Relaxed structures from a DFT study of tricarbonyl(1,3-cyclohexadiene)ruthenium adsorbed on bare monoclinic WO3(001)

They can include metastable forms and reference structures, such as a clean host or a free molecule. Learned potentials proposed many of the starting structures, and made any amorphous part.

A slab (C9H8O99RuW32), relaxed in r2SCAN+rVV10 with the first 64 atoms held:
149
Lattice="10.4162 0 0 -0.0416 10.4161 0 0 0 37" pbc="T T F"
O 4.424 1.112 5
O 9.318 1.441 5.007
O 9.612 6.32 5
O 4.089 6.649 5.007
W 4.149 1.048 6.661
W 9.277 1.123 6.662
O 8.126 4.812 6.746
O 2.88 4.854 6.699
W 4.048 6.331 6.662
W 9.336 6.256 6.661
O 2.897 10.02 6.746
O 8.067 10.062 6.699
O 2.665 2.281 6.782
O 5.561 5.127 6.781
O 7.852 7.489 6.782
O 0.332 10.335 6.781
O 7.856 2.3 7.171
O 0.109 2.528 7.24
O 5.28 2.561 7.194
O 0.368 5.108 7.168
O 2.628 7.508 7.171
O 5.297 7.737 7.24
O 0.051 7.769 7.194
O 5.555 10.316 7.168
W 1.564 3.659 7.407
W 6.673 3.763 7.408
W 6.751 8.867 7.407
W 1.444 8.971 7.408
O 9.296 0.739 8.964
O 3.805 1.02 8.976
O 4.067 5.947 8.964
O 8.992 6.228 8.976
O 1.916 3.687 9.095
O 6.723 4.072 9.104
O 7.103 8.895 9.095
O 1.494 9.28 9.104
W 4.215 0.994 10.665
W 9.344 1.102 10.664
O 0.459 2.131 10.727
O 5.624 2.179 10.667
O 8.207 2.538 10.728
O 0.05 4.708 10.725
W 9.402 6.202 10.665
W 4.115 6.31 10.664
O 5.646 7.339 10.727
O 0.395 7.387 10.667
O 2.978 7.746 10.728
O 5.237 9.916 10.725
O 3.039 2.491 11.233
O 5.211 4.751 11.222
O 2.626 5.152 11.223
O 8.226 7.699 11.233
O -0.018 9.959 11.222
O 7.813 10.36 11.223
W 1.601 3.622 11.293
W 6.707 3.693 11.293
O 7.883 5.107 11.284
W 6.788 8.83 11.293
W 1.478 8.902 11.293
O 2.654 10.315 11.284
O 4.554 1.029 12.857
O 9.432 1.367 12.868
O 9.741 6.237 12.857
O 4.203 6.575 12.868
O 6.739 3.255 12.978
O 1.204 3.595 12.987
O 1.51 8.46 12.975
O 6.391 8.798 12.989
W 9.472 0.92 14.549
W 4.143 0.992 14.548
O 8.255 9.927 14.549
O 2.716 2.138 14.603
O 3.07 4.721 14.57
O 8.324 4.675 14.624
O 5.74 5.088 14.637
W 4.236 6.135 14.555
W 9.342 6.2 14.554
O 7.912 7.339 14.628
O 3.091 9.88 14.61
O 0.521 10.293 14.614
O 7.969 2.078 15.109
O 5.291 2.492 15.117
O 0.492 5.132 15.11
O 2.739 7.295 15.109
O 0.066 7.705 15.12
O 5.667 10.341 15.111
O 0.13 2.448 15.178
W 6.822 3.506 15.169
W 1.539 3.626 15.183
O 5.321 7.657 15.18
W 1.594 8.722 15.185
W 6.724 8.841 15.17
O 9.49 0.528 16.72
O 3.795 0.937 16.729
O 4.203 5.794 16.766
O 9.079 6.137 16.773
O 1.942 3.606 16.875
O 6.881 3.855 16.871
O 7.135 8.843 16.86
O 1.654 9.08 16.886
W 9.543 0.839 18.417
W 4.153 0.97 18.417
W 4.308 6.057 18.469
W 9.366 6.182 18.475
O 5.659 2.042 18.565
O 8.354 2.326 18.637
O 0.438 7.285 18.635
O 5.696 7.262 18.617
O 5.31 9.913 18.645
O 0.503 2.043 18.654
O 0.139 4.699 18.706
O 3.11 7.539 18.727
O 5.372 4.634 18.99
O 8.268 7.593 18.991
O 3.109 2.362 19.054
W 6.911 3.447 19.117
O 2.805 5.028 19.112
O 8.008 4.975 19.081
W 6.783 8.827 19.131
O 0.142 9.884 19.066
O 2.813 10.197 19.148
O 7.993 10.265 19.071
W 1.599 3.602 19.19
W 1.686 8.673 19.201
O 6.861 3.134 20.784
O 6.532 8.762 20.805
O 1.34 3.503 20.858
O 1.63 8.402 20.866
O 9.473 6.222 21.097
O 4.742 6.339 21.143
C 8.543 6.128 21.782
C 5.676 6.197 21.807
Ru 7.124 5.936 23.024
H 8.297 3.303 23.086
H 5.772 3.394 23.147
C 6.367 4.025 23.795
C 7.78 3.976 23.758
C 7.164 7.706 23.758
O 7.19 8.738 24.25
H 9.513 5.068 24.401
C 8.44 4.981 24.541
H 4.747 5.232 24.52
C 5.817 5.07 24.607
C 7.941 5.29 25.935
C 6.407 5.346 25.973
H 8.37 6.236 26.269
H 6.064 6.322 26.322
H 8.315 4.523 26.624
H 6.012 4.611 26.684

A slab (C9H8O99RuW32), relaxed in r2SCAN+rVV10 with the first 64 atoms held:
149
Lattice="10.4162 0 0 -0.0416 10.4161 0 0 0 37" pbc="T T F"
O 4.424 1.112 5
O 9.318 1.441 5.007
O 9.612 6.32 5
O 4.089 6.649 5.007
W 4.149 1.048 6.661
W 9.277 1.123 6.662
O 8.126 4.812 6.746
O 2.88 4.854 6.699
W 4.048 6.331 6.662
W 9.336 6.256 6.661
O 2.897 10.02 6.746
O 8.067 10.062 6.699
O 2.665 2.281 6.782
O 5.561 5.127 6.781
O 7.852 7.489 6.782
O 0.332 10.335 6.781
O 7.856 2.3 7.171
O 0.109 2.528 7.24
O 5.28 2.561 7.194
O 0.368 5.108 7.168
O 2.628 7.508 7.171
O 5.297 7.737 7.24
O 0.051 7.769 7.194
O 5.555 10.316 7.168
W 1.564 3.659 7.407
W 6.673 3.763 7.408
W 6.751 8.867 7.407
W 1.444 8.971 7.408
O 9.296 0.739 8.964
O 3.805 1.02 8.976
O 4.067 5.947 8.964
O 8.992 6.228 8.976
O 1.916 3.687 9.095
O 6.723 4.072 9.104
O 7.103 8.895 9.095
O 1.494 9.28 9.104
W 4.215 0.994 10.665
W 9.344 1.102 10.664
O 0.459 2.131 10.727
O 5.624 2.179 10.667
O 8.207 2.538 10.728
O 0.05 4.708 10.725
W 9.402 6.202 10.665
W 4.115 6.31 10.664
O 5.646 7.339 10.727
O 0.395 7.387 10.667
O 2.978 7.746 10.728
O 5.237 9.916 10.725
O 3.039 2.491 11.233
O 5.211 4.751 11.222
O 2.626 5.152 11.223
O 8.226 7.699 11.233
O -0.018 9.959 11.222
O 7.813 10.36 11.223
W 1.601 3.622 11.293
W 6.707 3.693 11.293
O 7.883 5.107 11.284
W 6.788 8.83 11.293
W 1.478 8.902 11.293
O 2.654 10.315 11.284
O 4.554 1.029 12.857
O 9.432 1.367 12.868
O 9.741 6.237 12.857
O 4.203 6.575 12.868
O 6.737 3.248 12.977
O 1.205 3.586 12.988
O 1.501 8.457 12.975
O 6.4 8.792 12.99
W 4.152 0.969 14.548
W 4.235 6.13 14.549
W 9.466 0.924 14.553
O 2.726 2.124 14.615
O 3.071 4.715 14.55
O 8.326 4.669 14.609
O 5.743 5.084 14.608
W 9.35 6.184 14.557
O 7.922 7.335 14.644
O 3.091 9.868 14.581
O 8.257 9.928 14.565
O 0.513 10.294 14.621
O 7.97 2.089 15.12
O 5.294 2.485 15.131
O 0.5 5.123 15.108
O 2.74 7.294 15.111
O 0.069 7.696 15.135
O 5.679 10.331 15.102
O 0.136 2.444 15.184
W 6.812 3.51 15.166
W 1.55 3.613 15.174
O 5.325 7.651 15.177
W 1.588 8.72 15.178
W 6.735 8.824 15.184
O 3.823 0.853 16.717
O 4.227 5.773 16.717
O 9.467 0.547 16.753
O 9.076 6.092 16.783
O 1.974 3.594 16.863
O 6.866 3.911 16.861
O 7.127 8.823 16.878
O 1.659 9.108 16.872
W 4.217 0.926 18.396
W 9.496 0.891 18.445
W 4.264 6.102 18.411
O 5.655 2.076 18.458
W 9.427 6.143 18.475
O 0.511 2.041 18.648
O 8.313 2.334 18.578
O 0.446 7.297 18.554
O 3.089 7.541 18.642
O 0.181 4.671 18.666
O 5.675 7.261 18.658
O 5.353 9.91 18.703
O 3.139 2.327 19.031
O 5.362 4.697 19.042
O 8.285 7.543 19.024
W 6.861 3.509 19.094
O 8.049 4.947 19.14
O 2.826 5.026 19.08
O 0.144 9.9 19.08
O 8.007 10.232 19.113
W 1.662 3.553 19.151
W 1.645 8.732 19.172
W 6.838 8.77 19.189
O 2.836 10.184 19.15
O 6.777 3.069 20.729
O 1.429 3.482 20.825
O 1.627 8.372 20.822
O 6.572 8.681 20.857
O 9.851 6.166 20.958
O 9.366 1.716 21.329
C 9.692 5.397 21.813
C 9.296 2.61 22.05
H 6.525 4.321 22.567
H 7.079 6.745 22.63
Ru 9.356 4.162 23.183
C 7.183 4.724 23.326
C 7.066 6.21 23.581
C 0.747 3.752 23.676
O 1.826 3.57 24.005
H 6.083 6.409 24.025
H 8.762 7.499 24.018
C 7.535 3.841 24.39
H 7.132 2.84 24.478
C 8.187 6.707 24.503
C 9.119 5.577 24.884
C 8.575 4.297 25.236
H 10.021 5.875 25.408
H 7.77 7.146 25.418
H 8.99 3.668 26.014

A slab (C9H8O99RuW32), relaxed in r2SCAN+rVV10 with the first 64 atoms held:
149
Lattice="10.4162 0 0 -0.0416 10.4161 0 0 0 37" pbc="T T F"
O 4.424 1.112 5
O 9.318 1.441 5.007
O 9.612 6.32 5
O 4.089 6.649 5.007
W 4.149 1.048 6.661
W 9.277 1.123 6.662
O 8.126 4.812 6.746
O 2.88 4.854 6.699
W 4.048 6.331 6.662
W 9.336 6.256 6.661
O 2.897 10.02 6.746
O 8.067 10.062 6.699
O 2.665 2.281 6.782
O 5.561 5.127 6.781
O 7.852 7.489 6.782
O 0.332 10.335 6.781
O 7.856 2.3 7.171
O 0.109 2.528 7.24
O 5.28 2.561 7.194
O 0.368 5.108 7.168
O 2.628 7.508 7.171
O 5.297 7.737 7.24
O 0.051 7.769 7.194
O 5.555 10.316 7.168
W 1.564 3.659 7.407
W 6.673 3.763 7.408
W 6.751 8.867 7.407
W 1.444 8.971 7.408
O 9.296 0.739 8.964
O 3.805 1.02 8.976
O 4.067 5.947 8.964
O 8.992 6.228 8.976
O 1.916 3.687 9.095
O 6.723 4.072 9.104
O 7.103 8.895 9.095
O 1.494 9.28 9.104
W 4.215 0.994 10.665
W 9.344 1.102 10.664
O 0.459 2.131 10.727
O 5.624 2.179 10.667
O 8.207 2.538 10.728
O 0.05 4.708 10.725
W 9.402 6.202 10.665
W 4.115 6.31 10.664
O 5.646 7.339 10.727
O 0.395 7.387 10.667
O 2.978 7.746 10.728
O 5.237 9.916 10.725
O 3.039 2.491 11.233
O 5.211 4.751 11.222
O 2.626 5.152 11.223
O 8.226 7.699 11.233
O -0.018 9.959 11.222
O 7.813 10.36 11.223
W 1.601 3.622 11.293
W 6.707 3.693 11.293
O 7.883 5.107 11.284
W 6.788 8.83 11.293
W 1.478 8.902 11.293
O 2.654 10.315 11.284
O 4.554 1.029 12.857
O 9.432 1.367 12.868
O 9.741 6.237 12.857
O 4.203 6.575 12.868
O 6.739 3.256 12.978
O 1.199 3.591 12.987
O 1.509 8.462 12.976
O 6.388 8.797 12.988
W 9.463 0.918 14.549
W 4.148 0.991 14.549
O 3.063 4.718 14.55
O 8.249 9.926 14.547
O 2.717 2.131 14.599
O 8.321 4.676 14.626
O 5.739 5.085 14.633
W 4.231 6.128 14.55
W 9.342 6.2 14.556
O 7.912 7.342 14.616
O 3.093 9.879 14.61
O 0.513 10.292 14.622
O 7.968 2.083 15.108
O 5.292 2.491 15.116
O 0.488 5.126 15.12
O 2.739 7.294 15.111
O 0.07 7.702 15.128
O 5.67 10.336 15.116
O 0.131 2.441 15.185
W 6.821 3.511 15.176
W 1.537 3.619 15.176
O 5.319 7.651 15.181
W 1.595 8.725 15.183
W 6.722 8.831 15.174
O 9.446 0.529 16.724
O 3.819 0.938 16.737
O 4.198 5.765 16.74
O 9.044 6.15 16.764
O 1.972 3.592 16.86
O 6.873 3.857 16.879
O 7.136 8.817 16.864
O 1.667 9.1 16.881
W 9.512 0.843 18.42
W 4.182 0.954 18.424
W 4.281 6.05 18.439
W 9.403 6.172 18.456
O 0.437 7.314 18.544
O 0.483 2.042 18.617
O 5.646 2.061 18.606
O 0.159 4.689 18.593
O 5.668 7.248 18.634
O 5.322 9.905 18.629
O 8.325 2.312 18.678
O 3.097 7.53 18.708
O 5.361 4.659 19.019
O 8.266 7.562 19.033
O 3.09 2.34 19.062
O 2.8 5.024 19.109
O 8.03 4.969 19.095
W 6.795 8.785 19.144
O 0.139 9.895 19.062
O 7.989 10.236 19.089
W 6.906 3.483 19.155
W 1.606 3.575 19.155
W 1.678 8.692 19.177
O 2.825 10.188 19.166
O 6.852 3.2 20.824
O 1.282 3.511 20.813
O 1.591 8.375 20.836
O 6.489 8.738 20.808
O 9.857 6.119 20.873
C 9.096 6.034 21.748
O 5.289 6.074 21.698
C 6.268 6.053 22.294
H 9.919 8.822 22.547
H 7.464 8.863 22.93
Ru 7.956 6.033 23.221
C 8.112 8.241 23.535
C 7.86 4.143 23.578
H 0.795 7.224 23.577
C 9.569 8.646 23.567
O 7.871 3.027 23.825
H 9.654 9.606 24.09
C 0.012 7.574 24.252
C 9.583 6.4 24.697
C 7.519 7.627 24.683
H 10.135 5.534 25.049
H 6.495 7.809 24.986
H 0.524 7.991 25.128
C 8.309 6.635 25.311
H 7.919 6.029 26.12

A slab (C9H8O99RuW32), relaxed in r2SCAN+rVV10 with the first 64 atoms held:
149
Lattice="10.4162 0 0 -0.0416 10.4161 0 0 0 37" pbc="T T F"
O 4.424 1.112 5
O 9.318 1.441 5.007
O 9.612 6.32 5
O 4.089 6.649 5.007
W 4.149 1.048 6.661
W 9.277 1.123 6.662
O 8.126 4.812 6.746
O 2.88 4.854 6.699
W 4.048 6.331 6.662
W 9.336 6.256 6.661
O 2.897 10.02 6.746
O 8.067 10.062 6.699
O 2.665 2.281 6.782
O 5.561 5.127 6.781
O 7.852 7.489 6.782
O 0.332 10.335 6.781
O 7.856 2.3 7.171
O 0.109 2.528 7.24
O 5.28 2.561 7.194
O 0.368 5.108 7.168
O 2.628 7.508 7.171
O 5.297 7.737 7.24
O 0.051 7.769 7.194
O 5.555 10.316 7.168
W 1.564 3.659 7.407
W 6.673 3.763 7.408
W 6.751 8.867 7.407
W 1.444 8.971 7.408
O 9.296 0.739 8.964
O 3.805 1.02 8.976
O 4.067 5.947 8.964
O 8.992 6.228 8.976
O 1.916 3.687 9.095
O 6.723 4.072 9.104
O 7.103 8.895 9.095
O 1.494 9.28 9.104
W 4.215 0.994 10.665
W 9.344 1.102 10.664
O 0.459 2.131 10.727
O 5.624 2.179 10.667
O 8.207 2.538 10.728
O 0.05 4.708 10.725
W 9.402 6.202 10.665
W 4.115 6.31 10.664
O 5.646 7.339 10.727
O 0.395 7.387 10.667
O 2.978 7.746 10.728
O 5.237 9.916 10.725
O 3.039 2.491 11.233
O 5.211 4.751 11.222
O 2.626 5.152 11.223
O 8.226 7.699 11.233
O -0.018 9.959 11.222
O 7.813 10.36 11.223
W 1.601 3.622 11.293
W 6.707 3.693 11.293
O 7.883 5.107 11.284
W 6.788 8.83 11.293
W 1.478 8.902 11.293
O 2.654 10.315 11.284
O 4.554 1.029 12.857
O 9.432 1.367 12.868
O 9.741 6.237 12.857
O 4.203 6.575 12.868
O 6.736 3.256 12.977
O 1.204 3.589 12.989
O 1.511 8.469 12.979
O 6.39 8.8 12.988
W 9.335 6.2 14.55
W 9.461 0.924 14.552
W 4.156 0.992 14.552
O 2.723 2.129 14.619
O 3.065 4.72 14.554
O 8.318 4.674 14.614
O 5.743 5.088 14.631
W 4.234 6.131 14.551
O 7.907 7.347 14.611
O 3.095 9.886 14.633
O 8.254 9.927 14.559
O 0.512 10.297 14.64
O 7.965 2.086 15.107
O 5.292 2.498 15.124
O 0.484 5.128 15.118
O 2.739 7.293 15.107
O 0.066 7.701 15.117
O 5.679 10.343 15.104
O 0.128 2.447 15.178
W 6.82 3.516 15.186
W 1.536 3.623 15.172
O 5.318 7.658 15.179
W 1.592 8.722 15.183
W 6.724 8.835 15.181
O 9.427 0.563 16.745
O 4.228 5.766 16.731
O 9.008 6.151 16.722
O 3.883 0.927 16.779
O 1.959 3.591 16.859
O 6.884 3.868 16.889
O 7.117 8.835 16.876
O 1.651 9.064 16.887
W 9.502 0.843 18.447
W 4.282 6.062 18.431
W 9.364 6.163 18.41
W 4.173 0.968 18.48
O 0.142 4.697 18.575
O 0.437 7.255 18.636
O 5.675 7.278 18.639
O 0.48 2.039 18.658
O 5.646 2.094 18.67
O 8.325 2.331 18.711
O 3.112 7.541 18.704
O 5.328 9.938 18.8
O 2.807 5.029 19.049
O 8.305 7.575 19.005
O 0.134 9.868 19.027
O 3.077 2.356 19.074
W 1.585 3.593 19.134
O 5.394 4.712 19.059
O 2.796 10.191 19.133
O 7.992 10.243 19.125
W 6.904 3.489 19.198
O 8.067 4.993 19.15
W 1.659 8.679 19.179
W 6.801 8.774 19.186
O 1.273 3.61 20.795
O 1.636 8.408 20.848
O 6.867 3.207 20.864
O 6.607 8.611 20.856
H 5.93 0.861 21.343
H 4.078 9.459 21.322
O 0.768 0.88 21.666
O 4.035 4.231 21.821
C 1.808 1.114 22.088
C 5.438 0.525 22.249
C 3.81 3.166 22.179
C 4.402 9.931 22.241
Ru 3.527 1.407 22.882
C 5.66 1.154 23.512
H 6.295 2.034 23.501
H 2.897 9.034 23.468
C 3.768 9.682 23.493
C 2.91 1.938 24.602
C 5.718 0.309 24.765
H 5.059 8.638 24.826
C 4.598 9.63 24.756
H 6.676 10.28 24.837
H 5.607 0.953 25.64
H 3.943 9.725 25.623
O 2.588 2.201 25.668
